Relaxed structures from a DFT study of the etch step *OH + *OH → *O + H2O(g) (H2O forming from OH and a neighbouring OH; once the site has reacted with 2 HCl) on bare wurtzite ZnO(10-10)

They can include metastable forms and reference structures, such as a clean host or a free molecule. Learned potentials proposed many of the starting structures, and made any amorphous part.

A slab (ClHO64Zn64), relaxed in r2SCAN+rVV10 with the first 64 atoms held:
130
Lattice="12.9027 0 0 0 10.3924 0 0 0 25" pbc="T T F"
O 1.611 1.972 6
O 4.837 1.972 6
O 8.062 1.972 6
O 11.288 1.972 6
O 1.611 7.168 6
O 4.837 7.168 6
O 8.062 7.168 6
O 11.288 7.168 6
Zn 1.607 0.163 6.344
Zn 4.833 0.163 6.344
Zn 8.059 0.163 6.344
Zn 11.284 0.163 6.344
Zn 1.607 5.359 6.344
Zn 4.833 5.359 6.344
Zn 8.059 5.359 6.344
Zn 11.284 5.359 6.344
Zn 3.224 2.578 6.815
Zn 6.45 2.578 6.815
Zn 9.675 2.578 6.815
Zn 12.901 2.578 6.815
Zn 3.224 7.774 6.815
Zn 6.45 7.774 6.815
Zn 9.675 7.774 6.815
Zn 12.901 7.774 6.815
O 3.22 4.541 6.964
O 6.446 4.541 6.964
O 9.671 4.541 6.964
O 12.897 4.541 6.964
O 3.22 9.737 6.964
O 6.446 9.737 6.964
O 9.671 9.737 6.964
O 12.897 9.737 6.964
O 0.003 1.941 8.765
O 3.228 1.941 8.765
O 6.454 1.941 8.765
O 9.68 1.941 8.765
O 0.003 7.137 8.765
O 3.228 7.137 8.765
O 6.454 7.137 8.765
O 9.68 7.137 8.765
Zn -0.001 5.179 8.878
Zn 3.225 5.179 8.878
Zn 6.45 5.179 8.878
Zn 9.676 5.179 8.878
Zn -0.001 10.376 8.878
Zn 3.225 10.376 8.878
Zn 6.45 10.376 8.878
Zn 9.676 10.376 8.878
Zn 1.616 2.556 9.675
Zn 4.841 2.556 9.675
Zn 8.067 2.556 9.675
Zn 11.293 2.556 9.675
Zn 1.616 7.752 9.675
Zn 4.841 7.752 9.675
Zn 8.067 7.752 9.675
Zn 11.293 7.752 9.675
O 1.612 4.53 9.758
O 4.838 4.53 9.758
O 8.064 4.53 9.758
O 11.289 4.53 9.758
O 1.612 9.726 9.758
O 4.838 9.726 9.758
O 8.064 9.726 9.758
O 11.289 9.726 9.758
O 1.599 1.934 11.541
O 4.861 1.928 11.538
O 8.04 1.951 11.591
O 11.309 1.96 11.59
Zn 1.596 5.174 11.609
Zn 4.872 5.15 11.628
Zn 11.286 5.15 11.634
O 1.597 7.141 11.562
O 4.85 7.124 11.559
O 8.067 7.119 11.559
O 11.297 7.128 11.565
Zn 1.623 10.359 11.638
Zn 4.846 10.354 11.639
Zn 8.054 10.367 11.643
Zn 11.282 10.375 11.633
Zn 8.062 5.138 11.652
Zn 3.235 2.588 12.395
Zn 3.232 7.766 12.423
Zn 6.46 7.781 12.448
Zn 9.674 7.777 12.439
Zn 12.896 7.809 12.438
Zn 0.039 2.564 12.506
Zn 6.408 2.557 12.541
Zn 9.668 2.587 12.451
O 3.211 4.557 12.492
O 3.23 9.711 12.525
O 9.676 9.737 12.542
O 12.897 9.761 12.55
O 0.012 4.536 12.555
O 6.455 4.522 12.561
O 9.688 4.547 12.568
O 6.452 9.739 12.565
O 3.245 1.954 14.206
O 3.197 7.094 14.343
O 6.455 7.101 14.347
O 0.067 2.005 14.447
O 9.672 1.956 14.375
Zn 3.321 5.132 14.363
Zn 12.831 5.184 14.415
O 0.017 7.139 14.365
O 9.691 7.134 14.358
Zn 3.267 0.017 14.453
Zn 12.893 0.02 14.485
O 6.358 1.963 14.47
Zn 6.446 5.123 14.518
Zn 9.679 5.164 14.523
Zn 6.428 10.385 14.526
Zn 9.662 10.377 14.487
Zn 1.631 8.018 14.924
Zn 8.021 2.726 15.002
Zn 11.293 2.743 15.004
Zn 4.832 7.904 14.955
Zn 8.056 7.946 14.956
Zn 11.295 7.976 14.961
Zn 1.734 2.438 15.332
Zn 4.702 2.664 15.334
O 1.614 4.511 15.287
O 8.075 4.546 15.326
O 4.825 4.552 15.314
O 4.823 9.709 15.299
O 1.625 9.818 15.264
O 8.058 9.757 15.301
O 11.29 9.786 15.297
O 11.31 4.564 15.351
H 1.692 4.755 16.218
Cl 3.089 2.272 17.165

A slab (ClHO64Zn64), relaxed in r2SCAN+rVV10 with the first 64 atoms held:
130
Lattice="12.9027 0 0 0 10.3924 0 0 0 25" pbc="T T F"
O 1.611 1.972 6
O 4.837 1.972 6
O 8.062 1.972 6
O 11.288 1.972 6
O 1.611 7.168 6
O 4.837 7.168 6
O 8.062 7.168 6
O 11.288 7.168 6
Zn 1.607 0.163 6.344
Zn 4.833 0.163 6.344
Zn 8.059 0.163 6.344
Zn 11.284 0.163 6.344
Zn 1.607 5.359 6.344
Zn 4.833 5.359 6.344
Zn 8.059 5.359 6.344
Zn 11.284 5.359 6.344
Zn 3.224 2.578 6.815
Zn 6.45 2.578 6.815
Zn 9.675 2.578 6.815
Zn 12.901 2.578 6.815
Zn 3.224 7.774 6.815
Zn 6.45 7.774 6.815
Zn 9.675 7.774 6.815
Zn 12.901 7.774 6.815
O 3.22 4.541 6.964
O 6.446 4.541 6.964
O 9.671 4.541 6.964
O 12.897 4.541 6.964
O 3.22 9.737 6.964
O 6.446 9.737 6.964
O 9.671 9.737 6.964
O 12.897 9.737 6.964
O 0.003 1.941 8.765
O 3.228 1.941 8.765
O 6.454 1.941 8.765
O 9.68 1.941 8.765
O 0.003 7.137 8.765
O 3.228 7.137 8.765
O 6.454 7.137 8.765
O 9.68 7.137 8.765
Zn -0.001 5.179 8.878
Zn 3.225 5.179 8.878
Zn 6.45 5.179 8.878
Zn 9.676 5.179 8.878
Zn -0.001 10.376 8.878
Zn 3.225 10.376 8.878
Zn 6.45 10.376 8.878
Zn 9.676 10.376 8.878
Zn 1.616 2.556 9.675
Zn 4.841 2.556 9.675
Zn 8.067 2.556 9.675
Zn 11.293 2.556 9.675
Zn 1.616 7.752 9.675
Zn 4.841 7.752 9.675
Zn 8.067 7.752 9.675
Zn 11.293 7.752 9.675
O 1.612 4.53 9.758
O 4.838 4.53 9.758
O 8.064 4.53 9.758
O 11.289 4.53 9.758
O 1.612 9.726 9.758
O 4.838 9.726 9.758
O 8.064 9.726 9.758
O 11.289 9.726 9.758
O 1.633 1.933 11.541
O 11.271 1.928 11.538
O 4.824 1.959 11.589
O 8.094 1.951 11.59
Zn 4.845 5.148 11.636
Zn 1.63 5.176 11.61
Zn 11.258 5.151 11.629
O 1.629 7.141 11.56
O 4.836 7.125 11.564
O 8.063 7.119 11.558
O 11.28 7.124 11.559
Zn 1.606 10.358 11.639
Zn 4.847 10.375 11.634
Zn 8.076 10.367 11.642
Zn 11.283 10.354 11.64
Zn 8.066 5.138 11.652
Zn 12.898 2.586 12.394
Zn 3.235 7.803 12.439
Zn 6.457 7.778 12.439
Zn 9.67 7.78 12.449
Zn 12.898 7.767 12.424
Zn 3.191 2.565 12.509
Zn 6.465 2.582 12.454
Zn 9.725 2.559 12.543
O 0.014 4.556 12.49
O 6.454 9.739 12.542
O 12.9 9.712 12.524
O 3.233 9.757 12.548
O 3.215 4.538 12.556
O 6.442 4.543 12.567
O 9.675 4.523 12.561
O 9.676 9.739 12.565
O 12.887 1.957 14.205
O 0.032 7.093 14.342
O 9.674 7.1 14.347
O 3.168 2.003 14.448
O 6.461 1.954 14.377
Zn 12.808 5.129 14.36
Zn 3.291 5.184 14.418
O 3.205 7.14 14.366
O 6.444 7.137 14.357
Zn 3.241 0.018 14.482
Zn 12.858 0.02 14.451
O 9.776 1.964 14.472
Zn 9.683 5.12 14.52
Zn 6.452 5.168 14.52
Zn 6.465 10.375 14.489
Zn 9.701 10.387 14.526
Zn 1.592 8.028 14.919
Zn 4.844 2.749 15.004
Zn 8.113 2.725 15.004
Zn 8.078 7.948 14.96
Zn 11.298 7.902 14.955
Zn 4.835 7.97 14.961
Zn 1.498 2.428 15.331
Zn 11.433 2.666 15.342
O 1.61 4.503 15.288
O 8.052 4.545 15.327
O 4.821 4.57 15.346
O 11.305 4.554 15.315
O 11.306 9.706 15.296
O 1.601 9.827 15.261
O 4.839 9.78 15.298
O 8.072 9.758 15.302
H 1.527 4.744 16.219
Cl 0.132 2.266 17.164

A slab (Cl2H2O64Zn64), relaxed in r2SCAN+rVV10 with the first 64 atoms held:
132
Lattice="12.9027 0 0 0 10.3924 0 0 0 25" pbc="T T F"
O 1.611 1.972 6
O 4.837 1.972 6
O 8.062 1.972 6
O 11.288 1.972 6
O 1.611 7.168 6
O 4.837 7.168 6
O 8.062 7.168 6
O 11.288 7.168 6
Zn 1.607 0.163 6.344
Zn 4.833 0.163 6.344
Zn 8.059 0.163 6.344
Zn 11.284 0.163 6.344
Zn 1.607 5.359 6.344
Zn 4.833 5.359 6.344
Zn 8.059 5.359 6.344
Zn 11.284 5.359 6.344
Zn 3.224 2.578 6.815
Zn 6.45 2.578 6.815
Zn 9.675 2.578 6.815
Zn 12.901 2.578 6.815
Zn 3.224 7.774 6.815
Zn 6.45 7.774 6.815
Zn 9.675 7.774 6.815
Zn 12.901 7.774 6.815
O 3.22 4.541 6.964
O 6.446 4.541 6.964
O 9.671 4.541 6.964
O 12.897 4.541 6.964
O 3.22 9.737 6.964
O 6.446 9.737 6.964
O 9.671 9.737 6.964
O 12.897 9.737 6.964
O 0.003 1.941 8.765
O 3.228 1.941 8.765
O 6.454 1.941 8.765
O 9.68 1.941 8.765
O 0.003 7.137 8.765
O 3.228 7.137 8.765
O 6.454 7.137 8.765
O 9.68 7.137 8.765
Zn -0.001 5.179 8.878
Zn 3.225 5.179 8.878
Zn 6.45 5.179 8.878
Zn 9.676 5.179 8.878
Zn -0.001 10.376 8.878
Zn 3.225 10.376 8.878
Zn 6.45 10.376 8.878
Zn 9.676 10.376 8.878
Zn 1.616 2.556 9.675
Zn 4.841 2.556 9.675
Zn 8.067 2.556 9.675
Zn 11.293 2.556 9.675
Zn 1.616 7.752 9.675
Zn 4.841 7.752 9.675
Zn 8.067 7.752 9.675
Zn 11.293 7.752 9.675
O 1.612 4.53 9.758
O 4.838 4.53 9.758
O 8.064 4.53 9.758
O 11.289 4.53 9.758
O 1.612 9.726 9.758
O 4.838 9.726 9.758
O 8.064 9.726 9.758
O 11.289 9.726 9.758
O 1.622 1.937 11.539
O 11.275 1.93 11.54
O 4.826 1.967 11.597
O 8.106 1.952 11.588
Zn 1.634 5.184 11.607
Zn 4.84 5.164 11.619
Zn 8.072 5.154 11.64
Zn 11.265 5.153 11.634
O 1.639 7.144 11.563
O 4.838 7.127 11.555
O 8.038 7.13 11.575
O 11.28 7.126 11.567
Zn 1.59 10.357 11.632
Zn 4.848 10.375 11.627
Zn 8.087 10.361 11.638
Zn 11.283 10.353 11.64
Zn 6.477 2.567 12.441
Zn 12.895 2.59 12.404
Zn 0.007 7.759 12.438
Zn 3.18 2.548 12.501
Zn 9.733 2.565 12.542
O 0.025 4.561 12.504
Zn 3.258 7.826 12.46
Zn 6.419 7.791 12.495
Zn 9.66 7.772 12.457
O 12.895 9.706 12.524
O 3.225 9.782 12.521
O 6.459 9.752 12.519
O 3.228 4.521 12.563
O 6.433 4.534 12.559
O 9.669 4.53 12.568
O 9.681 9.732 12.563
O 12.893 1.95 14.21
O 3.225 7.167 14.328
Zn 12.857 0.006 14.449
O 6.494 1.933 14.372
Zn 12.811 5.128 14.381
Zn 6.547 5.235 14.414
Zn 3.221 5.254 14.362
O 0.035 7.089 14.361
O 9.662 7.096 14.363
O 6.39 7.164 14.393
O 3.14 1.986 14.454
O 9.788 1.955 14.469
Zn 9.686 5.119 14.534
Zn 3.228 10.343 14.464
Zn 6.462 10.308 14.469
Zn 9.7 10.372 14.521
Zn 4.842 2.541 14.982
Zn 8.137 2.709 15.012
Zn 8.05 7.931 14.983
Zn 11.296 7.894 14.964
Zn 1.621 7.996 14.964
O 1.641 4.498 15.311
O 4.834 4.469 15.277
O 8.037 4.53 15.331
O 11.304 4.536 15.318
O 11.303 9.701 15.296
O 1.588 9.809 15.262
O 4.836 9.767 15.255
O 8.077 9.751 15.299
Zn 1.484 2.415 15.361
Zn 11.438 2.647 15.354
Zn 4.799 7.886 15.432
H 1.587 4.786 16.233
H 4.806 4.913 16.16
Cl 0.114 2.249 17.177
Cl 4.447 6.654 17.272

A slab (Cl2H2O64Zn64), relaxed in r2SCAN+rVV10 with the first 64 atoms held:
132
Lattice="12.9027 0 0 0 10.3924 0 0 0 25" pbc="T T F"
O 1.611 1.972 6
O 4.837 1.972 6
O 8.062 1.972 6
O 11.288 1.972 6
O 1.611 7.168 6
O 4.837 7.168 6
O 8.062 7.168 6
O 11.288 7.168 6
Zn 1.607 0.163 6.344
Zn 4.833 0.163 6.344
Zn 8.059 0.163 6.344
Zn 11.284 0.163 6.344
Zn 1.607 5.359 6.344
Zn 4.833 5.359 6.344
Zn 8.059 5.359 6.344
Zn 11.284 5.359 6.344
Zn 3.224 2.578 6.815
Zn 6.45 2.578 6.815
Zn 9.675 2.578 6.815
Zn 12.901 2.578 6.815
Zn 3.224 7.774 6.815
Zn 6.45 7.774 6.815
Zn 9.675 7.774 6.815
Zn 12.901 7.774 6.815
O 3.22 4.541 6.964
O 6.446 4.541 6.964
O 9.671 4.541 6.964
O 12.897 4.541 6.964
O 3.22 9.737 6.964
O 6.446 9.737 6.964
O 9.671 9.737 6.964
O 12.897 9.737 6.964
O 0.003 1.941 8.765
O 3.228 1.941 8.765
O 6.454 1.941 8.765
O 9.68 1.941 8.765
O 0.003 7.137 8.765
O 3.228 7.137 8.765
O 6.454 7.137 8.765
O 9.68 7.137 8.765
Zn -0.001 5.179 8.878
Zn 3.225 5.179 8.878
Zn 6.45 5.179 8.878
Zn 9.676 5.179 8.878
Zn -0.001 10.376 8.878
Zn 3.225 10.376 8.878
Zn 6.45 10.376 8.878
Zn 9.676 10.376 8.878
Zn 1.616 2.556 9.675
Zn 4.841 2.556 9.675
Zn 8.067 2.556 9.675
Zn 11.293 2.556 9.675
Zn 1.616 7.752 9.675
Zn 4.841 7.752 9.675
Zn 8.067 7.752 9.675
Zn 11.293 7.752 9.675
O 1.612 4.53 9.758
O 4.838 4.53 9.758
O 8.064 4.53 9.758
O 11.289 4.53 9.758
O 1.612 9.726 9.758
O 4.838 9.726 9.758
O 8.064 9.726 9.758
O 11.289 9.726 9.758
O 1.641 1.938 11.54
O 11.265 1.935 11.537
O 11.276 7.124 11.548
O 4.819 1.96 11.592
O 8.085 1.954 11.59
Zn 1.623 5.182 11.609
Zn 4.839 5.151 11.641
Zn 8.065 5.155 11.643
Zn 11.264 5.166 11.613
O 1.621 7.142 11.559
O 4.837 7.128 11.574
O 8.095 7.131 11.578
Zn 1.626 10.36 11.629
Zn 4.845 10.37 11.635
Zn 8.063 10.363 11.637
Zn 11.277 10.356 11.632
Zn 12.901 2.566 12.385
Zn 6.47 7.769 12.448
Zn 12.878 7.786 12.441
Zn 9.714 2.547 12.534
Zn 3.191 2.567 12.52
Zn 6.457 2.588 12.456
O 0 4.537 12.498
Zn 3.222 7.794 12.456
Zn 9.714 7.788 12.517
O 0.006 9.731 12.48
O 6.45 9.732 12.539
O 9.668 9.748 12.54
O 3.205 4.541 12.568
O 9.685 4.52 12.563
O 6.448 4.55 12.571
O 3.237 9.751 12.551
O 12.897 1.933 14.196
Zn 12.872 5.197 14.315
O 0.012 7.116 14.295
O 6.452 1.948 14.376
Zn 3.285 5.186 14.435
Zn 9.6 5.195 14.433
O 3.197 7.137 14.389
O 6.463 7.132 14.374
O 9.743 7.133 14.406
Zn 12.872 10.351 14.404
Zn 3.233 0 14.487
O 9.762 1.943 14.465
O 3.152 1.997 14.462
Zn 6.45 5.163 14.533
Zn 9.698 10.327 14.494
Zn 6.459 10.362 14.484
Zn 4.833 2.732 15.012
Zn 8.1 2.702 15.008
Zn 8.11 7.937 14.986
Zn 1.556 7.995 14.975
Zn 4.839 7.958 14.968
O 11.309 9.705 15.236
Zn 1.481 2.426 15.337
O 1.58 4.501 15.314
O 8.068 4.526 15.327
O 11.288 4.453 15.263
O 4.819 4.556 15.345
O 1.6 9.811 15.265
O 4.837 9.772 15.295
O 8.064 9.758 15.296
Zn 11.415 2.441 15.352
Zn 11.356 7.839 15.431
H 11.366 4.905 16.135
H 1.48 4.792 16.231
Cl 0.025 2.275 17.154
Cl 11.846 6.645 17.258

A slab (Cl2O63Zn64), relaxed in r2SCAN+rVV10 with the first 64 atoms held:
129
Lattice="12.9027 0 0 0 10.3924 0 0 0 25" pbc="T T F"
O 1.611 1.972 6
O 4.837 1.972 6
O 8.062 1.972 6
O 11.288 1.972 6
O 1.611 7.168 6
O 4.837 7.168 6
O 8.062 7.168 6
O 11.288 7.168 6
Zn 1.607 0.163 6.344
Zn 4.833 0.163 6.344
Zn 8.059 0.163 6.344
Zn 11.284 0.163 6.344
Zn 1.607 5.359 6.344
Zn 4.833 5.359 6.344
Zn 8.059 5.359 6.344
Zn 11.284 5.359 6.344
Zn 3.224 2.578 6.815
Zn 6.45 2.578 6.815
Zn 9.675 2.578 6.815
Zn 12.901 2.578 6.815
Zn 3.224 7.774 6.815
Zn 6.45 7.774 6.815
Zn 9.675 7.774 6.815
Zn 12.901 7.774 6.815
O 3.22 4.541 6.964
O 6.446 4.541 6.964
O 9.671 4.541 6.964
O 12.897 4.541 6.964
O 3.22 9.737 6.964
O 6.446 9.737 6.964
O 9.671 9.737 6.964
O 12.897 9.737 6.964
O 0.003 1.941 8.765
O 3.228 1.941 8.765
O 6.454 1.941 8.765
O 9.68 1.941 8.765
O 0.003 7.137 8.765
O 3.228 7.137 8.765
O 6.454 7.137 8.765
O 9.68 7.137 8.765
Zn -0.001 5.179 8.878
Zn 3.225 5.179 8.878
Zn 6.45 5.179 8.878
Zn 9.676 5.179 8.878
Zn -0.001 10.376 8.878
Zn 3.225 10.376 8.878
Zn 6.45 10.376 8.878
Zn 9.676 10.376 8.878
Zn 1.616 2.556 9.675
Zn 4.841 2.556 9.675
Zn 8.067 2.556 9.675
Zn 11.293 2.556 9.675
Zn 1.616 7.752 9.675
Zn 4.841 7.752 9.675
Zn 8.067 7.752 9.675
Zn 11.293 7.752 9.675
O 1.612 4.53 9.758
O 4.838 4.53 9.758
O 8.064 4.53 9.758
O 11.289 4.53 9.758
O 1.612 9.726 9.758
O 4.838 9.726 9.758
O 8.064 9.726 9.758
O 11.289 9.726 9.758
O 1.635 7.118 11.535
O 11.277 7.112 11.544
O 8.063 1.928 11.561
O 1.628 1.956 11.571
O 4.829 1.953 11.563
O 11.285 1.952 11.557
Zn 11.28 5.149 11.639
Zn 1.602 5.163 11.624
Zn 4.842 5.163 11.638
Zn 8.072 5.172 11.642
O 4.824 7.136 11.595
O 8.097 7.147 11.589
Zn 8.066 10.34 11.647
Zn 1.629 10.372 11.619
Zn 4.858 10.367 11.621
Zn 11.251 10.37 11.617
Zn 0.002 7.771 12.401
Zn 6.464 7.786 12.45
O 12.898 9.731 12.436
Zn 0.003 2.58 12.453
Zn 3.225 2.607 12.475
Zn 6.455 2.57 12.451
Zn 9.671 2.578 12.458
O 6.451 4.535 12.544
Zn 3.187 7.745 12.512
Zn 9.731 7.764 12.541
O 3.24 9.703 12.487
O 9.673 9.727 12.55
O 0.011 4.539 12.569
O 9.675 4.541 12.569
O 3.208 4.579 12.599
O 6.445 9.746 12.561
O 0.09 7.18 14.238
O 3.334 1.879 14.324
O 12.807 1.863 14.298
Zn 12.744 10.245 14.329
O 6.438 1.942 14.372
O 9.677 1.919 14.359
Zn 12.807 5.276 14.419
O 6.492 7.137 14.365
Zn 3.377 10.259 14.373
Zn 6.492 5.174 14.481
Zn 9.669 5.191 14.522
Zn 3.263 5.266 14.458
O 9.784 7.15 14.465
O 3.1 7.222 14.493
Zn 9.679 10.33 14.508
Zn 6.452 10.36 14.52
Zn 8.072 2.727 14.984
Zn 4.846 2.817 14.985
Zn 11.283 2.76 14.981
Zn 4.85 7.856 15.018
Zn 8.13 7.94 15.004
Zn 1.609 1.813 15.122
O 1.612 10.082 15.182
O 8.07 4.54 15.327
O 4.84 4.634 15.299
O 11.3 4.569 15.31
Zn 1.49 8.101 15.349
O 11.259 9.681 15.295
O 8.057 9.755 15.328
Zn 11.444 7.804 15.374
O 4.871 9.677 15.351
Cl 1.605 4.208 15.799
Cl 0.142 7.528 17.152

A slab (Cl2O63Zn64), relaxed in r2SCAN+rVV10 with the first 64 atoms held:
129
Lattice="12.9027 0 0 0 10.3924 0 0 0 25" pbc="T T F"
O 1.611 1.972 6
O 4.837 1.972 6
O 8.062 1.972 6
O 11.288 1.972 6
O 1.611 7.168 6
O 4.837 7.168 6
O 8.062 7.168 6
O 11.288 7.168 6
Zn 1.607 0.163 6.344
Zn 4.833 0.163 6.344
Zn 8.059 0.163 6.344
Zn 11.284 0.163 6.344
Zn 1.607 5.359 6.344
Zn 4.833 5.359 6.344
Zn 8.059 5.359 6.344
Zn 11.284 5.359 6.344
Zn 3.224 2.578 6.815
Zn 6.45 2.578 6.815
Zn 9.676 2.578 6.815
Zn 12.901 2.578 6.815
Zn 3.224 7.774 6.815
Zn 6.45 7.774 6.815
Zn 9.676 7.774 6.815
Zn 12.901 7.774 6.815
O 3.22 4.541 6.964
O 6.446 4.541 6.964
O 9.672 4.541 6.964
O 12.897 4.541 6.964
O 3.22 9.737 6.964
O 6.446 9.737 6.964
O 9.672 9.737 6.964
O 12.897 9.737 6.964
O 0.003 1.941 8.765
O 3.228 1.941 8.765
O 6.454 1.941 8.765
O 9.68 1.941 8.765
O 0.003 7.137 8.765
O 3.228 7.137 8.765
O 6.454 7.137 8.765
O 9.68 7.137 8.765
Zn -0.001 5.179 8.878
Zn 3.225 5.179 8.878
Zn 6.45 5.179 8.878
Zn 9.676 5.179 8.878
Zn -0.001 10.376 8.878
Zn 3.225 10.376 8.878
Zn 6.45 10.376 8.878
Zn 9.676 10.376 8.878
Zn 1.616 2.556 9.675
Zn 4.841 2.556 9.675
Zn 8.067 2.556 9.675
Zn 11.293 2.556 9.675
Zn 1.616 7.752 9.675
Zn 4.841 7.752 9.675
Zn 8.067 7.752 9.675
Zn 11.293 7.752 9.675
O 1.612 4.53 9.758
O 4.838 4.53 9.758
O 8.064 4.53 9.758
O 11.289 4.53 9.758
O 1.612 9.726 9.758
O 4.838 9.726 9.758
O 8.064 9.726 9.758
O 11.289 9.726 9.758
O 1.626 1.935 11.543
O 11.275 1.945 11.547
O 4.818 1.948 11.588
O 8.099 1.971 11.6
Zn 1.639 5.144 11.63
Zn 4.831 5.141 11.645
Zn 8.058 5.142 11.634
Zn 11.271 5.172 11.615
O 1.623 7.117 11.557
O 4.841 7.12 11.557
O 8.07 7.12 11.562
O 11.273 7.136 11.557
Zn 1.626 10.361 11.635
Zn 4.832 10.365 11.642
Zn 8.053 10.387 11.627
Zn 11.302 10.37 11.632
Zn 0.003 2.595 12.418
Zn 0.004 7.76 12.419
Zn 3.232 7.774 12.447
Zn 6.45 7.778 12.435
Zn 9.67 7.813 12.427
Zn 3.184 2.551 12.543
Zn 6.446 2.579 12.458
Zn 9.731 2.562 12.548
O 12.883 4.567 12.519
O 0.006 9.706 12.505
O 6.455 9.738 12.54
O 9.671 9.765 12.532
O 3.227 4.516 12.551
O 6.454 4.54 12.552
O 9.688 4.539 12.573
O 3.23 9.732 12.558
O 0.01 1.943 14.216
O 3.233 7.076 14.341
O 6.455 7.129 14.349
O 12.875 7.1 14.335
O 6.459 1.947 14.378
Zn 0.139 5.142 14.383
Zn 9.539 5.23 14.403
O 9.69 7.173 14.352
Zn 0.074 10.385 14.418
O 3.147 1.944 14.462
O 9.767 1.98 14.491
Zn 3.226 5.095 14.511
Zn 6.415 5.158 14.499
Zn 3.218 10.373 14.52
Zn 6.439 10.372 14.489
Zn 9.65 10.382 14.458
Zn 4.805 2.708 15.012
Zn 8.086 2.731 15.019
Zn 1.617 7.883 14.955
Zn 4.821 7.932 14.964
Zn 8.049 7.97 14.97
Zn 11.315 8.022 14.953
O 11.311 9.843 15.244
O 1.622 4.496 15.304
O 4.842 4.527 15.339
O 8.036 4.557 15.314
O 1.613 9.687 15.281
O 4.84 9.742 15.304
O 8.062 9.779 15.307
Zn 1.49 2.609 15.366
Zn 11.44 2.179 15.463
Cl 11.259 4.629 15.856
Cl 0.059 1.928 17.171

A slab (Cl2O63Zn64), relaxed in r2SCAN+rVV10 with the first 64 atoms held:
129
Lattice="12.9027 0 0 0 10.3924 0 0 0 25" pbc="T T F"
O 1.61 1.97 6
O 4.84 1.97 6
O 8.06 1.97 6
O 11.29 1.97 6
O 1.61 7.17 6
O 4.84 7.17 6
O 8.06 7.17 6
O 11.29 7.17 6
Zn 1.61 0.16 6.34
Zn 4.83 0.16 6.34
Zn 8.06 0.16 6.34
Zn 11.28 0.16 6.34
Zn 1.61 5.36 6.34
Zn 4.83 5.36 6.34
Zn 8.06 5.36 6.34
Zn 11.28 5.36 6.34
Zn 3.22 2.58 6.82
Zn 6.45 2.58 6.82
Zn 9.68 2.58 6.82
Zn 12.9 2.58 6.82
Zn 3.22 7.77 6.82
Zn 6.45 7.77 6.82
Zn 9.68 7.77 6.82
Zn 12.9 7.77 6.82
O 3.22 4.54 6.96
O 6.45 4.54 6.96
O 9.67 4.54 6.96
O 12.9 4.54 6.96
O 3.22 9.74 6.96
O 6.45 9.74 6.96
O 9.67 9.74 6.96
O 12.9 9.74 6.96
O 0 1.94 8.77
O 3.23 1.94 8.77
O 6.45 1.94 8.77
O 9.68 1.94 8.77
O 0 7.14 8.77
O 3.23 7.14 8.77
O 6.45 7.14 8.77
O 9.68 7.14 8.77
Zn 0 5.18 8.88
Zn 3.22 5.18 8.88
Zn 6.45 5.18 8.88
Zn 9.68 5.18 8.88
Zn 0 10.38 8.88
Zn 3.22 10.38 8.88
Zn 6.45 10.38 8.88
Zn 9.68 10.38 8.88
Zn 1.62 2.56 9.68
Zn 4.84 2.56 9.68
Zn 8.07 2.56 9.68
Zn 11.29 2.56 9.68
Zn 1.62 7.75 9.68
Zn 4.84 7.75 9.68
Zn 8.07 7.75 9.68
Zn 11.29 7.75 9.68
O 1.61 4.53 9.76
O 4.84 4.53 9.76
O 8.06 4.53 9.76
O 11.29 4.53 9.76
O 1.61 9.73 9.76
O 4.84 9.73 9.76
O 8.06 9.73 9.76
O 11.29 9.73 9.76
O 1.626 1.937 11.547
O 4.816 1.95 11.594
O 11.273 1.947 11.551
O 8.098 1.973 11.605
Zn 1.638 5.145 11.634
Zn 4.831 5.141 11.648
Zn 8.057 5.143 11.637
Zn 11.27 5.173 11.619
O 1.623 7.118 11.561
O 4.84 7.121 11.562
O 8.07 7.121 11.567
O 11.272 7.137 11.562
Zn 1.626 10.362 11.638
Zn 4.832 10.367 11.642
Zn 8.052 10.388 11.628
Zn 11.301 10.373 11.633
Zn 0.003 2.595 12.42
Zn 0.003 7.763 12.423
Zn 6.45 7.78 12.438
Zn 9.67 7.816 12.433
Zn 3.183 2.552 12.549
Zn 6.445 2.58 12.462
O 12.882 4.568 12.521
Zn 3.232 7.776 12.451
O 0.005 9.708 12.506
O 6.454 9.74 12.544
O 9.671 9.768 12.535
Zn 9.73 2.562 12.553
O 3.227 4.517 12.555
O 6.453 4.542 12.556
O 9.687 4.54 12.576
O 3.229 9.733 12.56
O 0.007 1.946 14.218
O 3.231 7.077 14.346
O 12.875 7.101 14.339
O 6.457 1.949 14.382
Zn 0.141 5.144 14.385
Zn 9.537 5.232 14.406
O 6.456 7.13 14.353
O 9.689 7.175 14.358
Zn 0.071 10.387 14.419
O 3.146 1.946 14.468
O 9.766 1.983 14.495
Zn 3.224 5.096 14.515
Zn 6.415 5.16 14.503
Zn 3.218 10.374 14.522
Zn 6.437 10.373 14.491
Zn 9.65 10.385 14.462
Zn 4.804 2.71 15.017
Zn 8.084 2.732 15.024
Zn 1.616 7.887 14.959
Zn 4.821 7.932 14.968
Zn 8.048 7.974 14.974
Zn 11.316 8.021 14.962
O 11.309 9.842 15.246
O 1.62 4.493 15.308
O 4.841 4.529 15.342
O 8.035 4.558 15.318
O 1.612 9.691 15.282
O 4.839 9.741 15.307
O 8.062 9.783 15.31
Zn 1.487 2.605 15.372
Zn 11.438 2.192 15.464
Cl 11.259 4.634 15.861
Cl 0.052 1.912 17.172
